Relaxed structures: Cmcm Hf3AlN(001) on Pnna BiTaO4(010)

3 cells of Hf3AlN(001) on 2 of BiTaO4(010), with [310] along [101]; the film is strained by +0.4% and −0.5% in the plane and +0.2% along its normal. The learned potential PET-MAD placed the film on the substrate, for up to three pairs of terminations. DFT then relaxed up to 6 Å on each side of the interface, with the rest of the substrate held and the rest of the film rigid, and the same atoms of each slab alone.

The interface (9 Al, 16 Bi, 27 Hf, 9 N, 64 O and 16 Ta atoms), relaxed in r2SCAN+rVV10:
141
Lattice="4.963 5.6338 0 -4.963 5.6338 0 0 0 50.4" pbc="T T F"
Bi -1.386 4.12 7.221
Bi 3.577 4.12 7.221
O -0.611 2.3 7.805
O -0.611 7.934 7.805
O 0.301 4.998 7.946
O 0.301 10.632 7.946
O -2.386 3.676 9.029
O 2.577 3.676 9.029
O -2.518 6.33 9.053
O 2.445 6.33 9.053
Ta -1.252 1.939 9.605
Ta -1.252 7.573 9.605
Ta -3.829 4.866 9.689
Ta 1.134 4.866 9.689
O 0.056 3.455 10.32
O 0.056 9.089 10.32
O -0.023 0.692 10.368
O -0.023 6.326 10.368
O -2.091 7.977 11.372
O 2.872 7.977 11.372
O -2.942 5.131 11.473
O 2.021 5.131 11.473
Bi -1.36 4.225 12.569
Bi 3.603 4.225 12.569
Bi -3.603 7.042 12.569
Bi 1.36 7.042 12.569
O 2.043 3.309 13.713
O -2.043 6.126 13.713
O 2.92 6.126 13.713
O 2.043 8.943 13.713
O 0.035 2.023 14.863
O -0.035 4.84 14.863
O 0.035 7.657 14.863
O -0.035 10.474 14.863
Ta 1.241 3.582 15.508
Ta -1.241 6.398 15.508
Ta 3.722 6.398 15.508
Ta 1.241 9.215 15.508
O -2.446 4.84 16.153
O 2.517 4.84 16.153
O -2.517 7.657 16.153
O 2.446 7.657 16.153
O 0.438 3.309 17.304
O -0.438 6.126 17.304
O 4.525 6.126 17.304
O 0.438 8.943 17.304
Bi 1.121 1.409 18.447
Bi -1.121 4.225 18.447
Bi 1.121 7.042 18.447
Bi -1.121 9.859 18.447
O -0.438 2.325 19.591
O -4.525 5.142 19.591
O 0.438 5.142 19.591
O -0.438 7.959 19.591
O -2.446 3.611 20.741
O 2.517 3.611 20.741
O -2.517 6.427 20.741
O 2.446 6.427 20.741
Ta -1.241 2.052 21.386
Ta -3.722 4.869 21.386
Ta 1.241 4.869 21.386
Ta -1.241 7.686 21.386
O 0.035 0.793 22.031
O -0.035 3.611 22.031
O 0.035 6.427 22.031
O -0.035 9.244 22.031
O -2.043 2.325 23.182
O -2.92 5.142 23.182
O 2.043 5.142 23.182
O -2.043 7.959 23.182
Bi -1.36 4.225 24.325
Bi 3.603 4.225 24.325
Bi -3.603 7.042 24.325
Bi 1.36 7.042 24.325
O -1.949 6.176 25.352
O 2.019 3.353 25.467
O 2.979 6.137 25.455
O 2.061 8.926 25.471
O 0.196 5.059 26.634
O 0.163 10.618 26.599
O -0.027 2.242 26.713
O 0.022 7.789 26.669
Ta -1.272 6.444 27.146
Ta 3.744 6.431 27.235
Ta 1.209 3.613 27.287
Ta 1.292 9.233 27.346
O -2.266 4.806 27.719
O -2.485 7.704 27.745
O 2.795 4.75 27.848
O 2.464 7.61 27.878
O 0.493 9.167 29.228
O 0.937 3.83 29.306
Bi 0.485 0.737 29.658
Hf 3.298 4.091 29.728
Bi 0.036 6.242 29.753
O -1.702 7.815 30.258
Hf -0.187 3.452 31.173
O 2.724 5.231 31.227
Hf 1.34 9.312 31.239
N -2.004 2.45 31.961
Hf -1.992 6.929 32.033
N 1.134 2.327 32.194
N -0.037 8.094 32.179
Hf -0.547 0.738 32.3
Hf 1.429 6.484 32.324
Al -3.547 5.221 34.054
Al -0.412 5.215 34.063
Hf -1.964 2.861 34.188
Hf 1.271 2.933 34.176
Hf -0.304 8.623 34.161
Al 2.932 5.214 34.301
Hf -0.301 0.949 35.983
Hf -1.983 6.614 35.961
Hf 1.283 6.598 35.994
N -1.99 2.431 36.384
N 1.318 2.431 36.384
N -0.336 8.065 36.384
Hf -0.336 3.88 36.757
Hf 2.973 3.88 36.757
Hf 1.318 9.514 36.757
Hf 1.319 1.958 38.593
Al -1.989 5.29 38.583
Al 1.32 5.29 38.583
Al 4.628 5.29 38.583
Hf -0.335 7.592 38.593
Hf 2.973 7.592 38.593
Hf -0.337 3.893 40.429
Hf 2.972 3.893 40.429
Hf 1.317 9.527 40.429
N -1.991 2.444 40.765
N 1.318 2.444 40.765
N -0.337 8.078 40.765
Hf -0.337 0.977 41.17
Hf -1.991 6.611 41.17
Hf 1.317 6.611 41.17
Hf -1.991 2.929 42.891
Hf 1.317 2.929 42.891
Hf -0.337 8.562 42.891
Al -3.643 5.298 43.138
Al -0.334 5.298 43.138
Al 2.974 5.298 43.138

The strained slab of Cmcm Hf3AlN(001) alone (9 Al, 27 Hf and 9 N atoms), relaxed in r2SCAN+rVV10:
45
Lattice="4.963 5.6338 0 -4.963 5.6338 0 0 0 25.6" pbc="T T F"
Hf -0.366 3.913 7.039
Hf 2.943 3.913 7.04
Hf 1.288 9.547 7.04
N -2.02 2.498 7.244
N 1.288 2.498 7.244
N -0.366 8.131 7.244
Hf -0.366 1.013 7.73
Hf -2.02 6.647 7.73
Hf 1.289 6.647 7.73
Al -3.674 5.222 9.53
Al -0.366 5.222 9.53
Al 2.943 5.222 9.53
Hf -2.02 2.914 9.559
Hf 1.289 2.914 9.559
Hf -0.366 8.548 9.559
Hf -0.366 0.957 11.387
Hf -2.02 6.591 11.387
Hf 1.289 6.591 11.387
N -2.02 2.413 11.769
N 1.289 2.413 11.769
N -0.366 8.047 11.769
Hf -0.366 3.863 12.141
Hf 2.943 3.863 12.141
Hf 1.289 9.496 12.141
Hf 1.289 1.941 13.978
Al -2.019 5.273 13.968
Al 1.29 5.273 13.968
Al 4.598 5.273 13.968
Hf -0.365 7.575 13.978
Hf 2.943 7.575 13.978
Hf -0.367 3.876 15.813
Hf 2.942 3.876 15.813
Hf 1.287 9.509 15.813
N -2.021 2.427 16.149
N 1.288 2.427 16.149
N -0.367 8.06 16.149
Hf -0.367 0.96 16.555
Hf -2.021 6.593 16.555
Hf 1.288 6.593 16.555
Hf -2.021 2.911 18.276
Hf 1.287 2.911 18.276
Hf -0.367 8.545 18.276
Al -3.673 5.28 18.523
Al -0.364 5.28 18.523
Al 2.944 5.28 18.523

The interface (9 Al, 16 Bi, 27 Hf, 9 N, 64 O and 16 Ta atoms), relaxed in r2SCAN+rVV10:
141
Lattice="4.963 5.6338 0 -4.963 5.6338 0 0 0 50.4" pbc="T T F"
Bi -1.386 4.12 7.22
Bi 3.577 4.12 7.22
O -0.611 2.3 7.805
O -0.611 7.934 7.805
O 0.301 4.998 7.946
O 0.301 10.632 7.946
O -2.386 3.676 9.029
O 2.577 3.676 9.029
O -2.518 6.33 9.053
O 2.445 6.33 9.053
Ta -1.252 1.939 9.605
Ta -1.252 7.573 9.605
Ta -3.829 4.866 9.689
Ta 1.134 4.866 9.689
O 0.056 3.455 10.32
O 0.056 9.089 10.32
O -0.023 0.692 10.368
O -0.023 6.326 10.368
O -2.091 7.977 11.372
O 2.872 7.977 11.372
O -2.942 5.131 11.473
O 2.021 5.131 11.473
Bi -1.36 4.225 12.569
Bi 3.603 4.225 12.569
Bi -3.603 7.042 12.569
Bi 1.36 7.042 12.569
O 2.043 3.309 13.712
O -2.043 6.126 13.712
O 2.92 6.126 13.712
O 2.043 8.943 13.712
O 0.035 2.023 14.863
O -0.035 4.84 14.863
O 0.035 7.657 14.863
O -0.035 10.474 14.863
Ta 1.241 3.582 15.508
Ta -1.241 6.398 15.508
Ta 3.722 6.398 15.508
Ta 1.241 9.215 15.508
O -2.446 4.84 16.153
O 2.517 4.84 16.153
O -2.517 7.657 16.153
O 2.446 7.657 16.153
O 0.438 3.309 17.304
O -0.438 6.126 17.304
O 4.525 6.126 17.304
O 0.438 8.943 17.304
Bi 1.121 1.409 18.447
Bi -1.121 4.225 18.447
Bi 1.121 7.042 18.447
Bi -1.121 9.859 18.447
O -0.438 2.325 19.59
O -4.525 5.142 19.59
O 0.438 5.142 19.59
O -0.438 7.959 19.59
O -2.446 3.611 20.741
O 2.517 3.611 20.741
O -2.517 6.427 20.741
O 2.446 6.427 20.741
Ta -1.241 2.052 21.386
Ta -3.722 4.869 21.386
Ta 1.241 4.869 21.386
Ta -1.241 7.686 21.386
O 0.035 0.793 22.031
O -0.035 3.611 22.031
O 0.035 6.427 22.031
O -0.035 9.244 22.031
O -2.043 2.325 23.182
O -2.92 5.142 23.182
O 2.043 5.142 23.182
O -2.043 7.959 23.182
Bi -1.36 4.225 24.325
Bi 3.603 4.225 24.325
Bi -3.603 7.042 24.325
Bi 1.36 7.042 24.325
O -1.98 6.199 25.415
O 1.93 9.028 25.376
O 1.998 3.297 25.48
O 2.919 6.133 25.473
O -0.201 4.551 26.72
O 0.106 7.458 26.679
O -0.298 10.301 26.654
O 0.203 1.833 27.067
Ta 1.365 3.368 27.229
Ta -1.153 6.119 27.204
Ta 1.205 9.175 27.27
Ta 3.605 6.242 27.497
O -2.734 5.047 27.694
O 2.54 7.79 27.756
O 2.118 4.936 27.901
O -2.166 7.901 28.045
O 0.392 9.086 29.038
O -0.735 6.04 29.143
O 4.103 5.966 29.285
Hf -1.017 8.068 29.757
O 0.249 3.77 30.722
Al -0.855 5.165 30.694
Bi -3.507 6.65 30.767
Al 3.867 5.301 30.951
Bi 1.533 6.829 31.037
Hf -1.006 2.73 31.997
Al -3.143 4.336 31.989
Hf 1.925 3.626 32.056
Hf -1.065 6.441 33.424
Hf 0.619 0.775 33.664
Hf 2.232 6.363 33.794
N -2.708 7.894 34.035
N -1.101 2.172 34.137
N 0.564 7.768 34.189
Hf -1.009 9.268 34.457
Hf -2.771 3.615 34.574
Hf 0.567 3.615 34.596
Hf -1.088 1.705 36.322
Al 2.256 5.036 36.347
Al -4.383 5.069 36.324
Al -1.125 5.065 36.313
Hf 0.553 7.302 36.339
Hf -2.707 7.362 36.285
Hf -2.741 3.655 38.164
Hf 0.567 3.655 38.164
Hf -1.087 9.289 38.164
N -1.087 2.206 38.537
N -2.741 7.84 38.537
N 0.567 7.84 38.537
Hf 0.567 0.749 38.887
Hf -1.087 6.383 38.887
Hf 2.221 6.383 38.887
Hf -1.085 2.672 40.737
Hf 2.224 2.672 40.737
Hf 0.569 8.306 40.737
Al -2.735 5.016 40.758
Al 0.574 5.016 40.758
Al 3.883 5.016 40.758
Hf 0.565 0.779 42.617
Hf -1.089 6.413 42.617
Hf 2.219 6.413 42.617
N -1.089 2.272 43.064
N -2.744 7.906 43.064
N 0.565 7.906 43.064
Hf -2.739 3.678 43.228
Hf 0.57 3.679 43.228
Hf -1.085 9.312 43.228

The strained slab of Cmcm Hf3AlN(001) alone (9 Al, 27 Hf and 9 N atoms), relaxed in r2SCAN+rVV10:
45
Lattice="4.963 5.6338 0 -4.963 5.6338 0 0 0 25.6" pbc="T T F"
Al -2.744 4.993 7.032
Al 0.565 4.993 7.032
Al 3.873 4.993 7.032
Hf -1.09 2.639 7.336
Hf 2.219 2.639 7.336
Hf 0.565 8.273 7.336
Hf 0.565 0.685 8.991
Hf -1.089 6.319 8.991
Hf 2.219 6.319 8.991
N -1.089 2.181 9.434
N -2.744 7.815 9.434
N 0.565 7.814 9.434
Hf -2.744 3.629 9.795
Hf 0.565 3.629 9.795
Hf -1.089 9.263 9.795
Hf -1.09 1.701 11.615
Al -4.398 5.03 11.627
Al -1.089 5.03 11.627
Al 2.219 5.03 11.627
Hf -2.744 7.335 11.615
Hf 0.565 7.335 11.615
Hf -2.744 3.628 13.468
Hf 0.565 3.628 13.468
Hf -1.089 9.262 13.468
N -1.089 2.179 13.841
N -2.744 7.813 13.841
N 0.565 7.813 13.841
Hf 0.564 0.722 14.191
Hf -1.09 6.356 14.191
Hf 2.219 6.356 14.191
Hf -1.087 2.646 16.04
Hf 2.221 2.646 16.04
Hf 0.567 8.28 16.04
Al -2.737 4.989 16.061
Al 0.571 4.989 16.061
Al 3.88 4.989 16.061
Hf 0.562 0.752 17.921
Hf -1.092 6.386 17.921
Hf 2.217 6.386 17.921
N -1.092 2.245 18.367
N -2.746 7.879 18.367
N 0.562 7.879 18.367
Hf -2.741 3.652 18.531
Hf 0.567 3.652 18.531
Hf -1.087 9.286 18.531
